Relaxed surfaces of ScSiSe3 (R-3)

Miller indices refer to the conventional cell with roughly a = 6.6 Å, c = 20.0 Å. A slab's termination, or an adsorbate's site, needn't be the most stable one. Unless it was free, the lattice is the bulk crystal's, which may come from another functional.

A (0001) slab (4 Sc, 12 Se and 4 Si atoms), relaxed in r2SCAN+rVV10:
20
Lattice="6.492 0 0 -3.246 5.6222 0 0 0 24.9839" pbc="T T F"
Se 2.204 0.001 7.439
Se 5.389 1.908 7.439
Se 2.145 3.713 7.439
Si 0 0 8.04
Sc 0 3.748 9.149
Sc 3.246 1.874 9.154
Si 0 0 10.286
Se 1.104 1.914 10.868
Se -2.14 3.709 10.868
Se 1.036 5.621 10.868
Se 2.14 0.039 14.116
Se 5.388 1.834 14.116
Se 2.21 3.749 14.116
Si 0 3.748 14.698
Sc 0 0 15.835
Sc 3.246 1.874 15.83
Si 0 3.748 16.944
Se 4.347 0.035 17.545
Se 1.103 1.84 17.545
Se 4.288 3.747 17.545
